Relaxed structures from a DFT study of a free-standing (001) film of 6 cation layers cut from β (C2/m) Ga2O3; indexed on a 12.2 × 3.0 × 5.8 Å cell, bare

They can include metastable forms, forms that only their symmetry keeps from distorting, and reference structures, such as a clean host or a free molecule. Many lattices were held, and may come from another functional. Learned potentials proposed many of the starting structures, and made any amorphous part.

A film (12 Ga and 18 O atoms), relaxed in r2SCAN+rVV10:
30
Lattice="3.0421 0 0 1.521 6.1232 0 0 0 31" pbc="T T F"
O 3.036 1.401 7.011
Ga 1.515 0.966 7.775
O 3.036 5.177 8.211
Ga 1.515 4.31 9.029
O 1.517 2.334 9.344
O 3.039 4.18 10.444
Ga 3.039 2.29 10.757
O 3.04 0.349 10.908
Ga 3.04 5.647 11.555
O 1.519 2.417 12.002
O 3.041 5.136 13.307
Ga 1.52 2.176 13.801
O 3.042 1.198 14.154
Ga 1.521 5.433 14.49
O 1.521 3.533 15.101
O 3.043 5.561 15.899
Ga 3.043 3.661 16.509
O 3.044 1.773 16.846
Ga 1.523 0.795 17.199
O 1.522 3.958 17.693
O 1.523 0.556 18.999
Ga 1.523 3.45 19.445
O 3.044 2.625 20.092
Ga 3.043 0.684 20.243
O 1.523 4.917 20.556
O 1.522 0.642 21.656
Ga 3.042 4.789 21.971
O 1.521 3.922 22.789
Ga 1.521 2.011 23.226
O 3.042 1.575 23.989

A film (12 Ga and 18 O atoms), relaxed in r2SCAN+rVV10:
30
Lattice="3.0421 0 0 1.521 6.1232 0 0 0 31.3" pbc="T T F"
O 3.016 1.411 7.02
Ga 1.495 0.974 7.782
O 3.016 5.184 8.21
Ga 1.495 4.316 9.028
O 1.494 2.344 9.349
O 3.015 4.192 10.445
Ga 3.015 2.304 10.763
O 3.016 0.363 10.906
Ga 3.016 5.662 11.552
O 1.494 2.427 12.007
O 3.014 5.151 13.303
Ga 1.494 2.192 13.807
O 3.015 1.214 14.164
Ga 1.493 5.444 14.486
O 1.493 3.548 15.106
O 3.014 5.585 15.888
Ga 3.014 3.691 16.53
O 3.014 1.791 16.871
Ga 1.493 0.812 17.179
O 1.492 4.003 17.689
O 1.497 0.454 18.979
Ga 1.49 3.493 19.462
O 3.011 2.552 19.902
Ga 3.019 0.64 20.108
O 1.491 4.92 20.552
O 3.067 0.782 22.042
Ga 1.535 5.048 22.405
O 3.054 4.157 22.962
Ga 3.058 2.183 23.425
O 1.537 1.969 24.28

A film (12 Ga and 18 O atoms), relaxed in r2SCAN+rVV10:
30
Lattice="3.0421 0 0 1.521 6.1232 0 0 0 31.6" pbc="T T F"
O 1.509 1.009 7.021
Ga 3.03 0.793 7.876
O 1.51 4.942 8.333
Ga 3.031 4.051 8.891
O 3.026 2.196 9.258
O 3.043 4.187 10.745
Ga 3.041 2.345 11.193
O 3.045 0.433 11.397
Ga 3.045 5.616 11.832
O 1.521 2.531 12.322
O 3.042 5.107 13.605
Ga 1.52 2.181 14.125
O 3.041 1.202 14.436
Ga 1.521 5.42 14.763
O 1.521 3.53 15.417
O 3.042 5.577 16.181
Ga 3.043 3.687 16.834
O 3.043 1.782 17.162
Ga 1.522 0.802 17.473
O 1.522 3.999 17.992
O 1.522 0.452 19.276
Ga 1.525 3.488 19.764
O 3.046 2.548 20.201
Ga 3.042 0.636 20.406
O 1.524 4.917 20.851
O 3.025 0.78 22.34
Ga 1.509 5.047 22.705
O 3.03 4.156 23.263
Ga 3.027 2.181 23.723
O 1.506 1.967 24.579
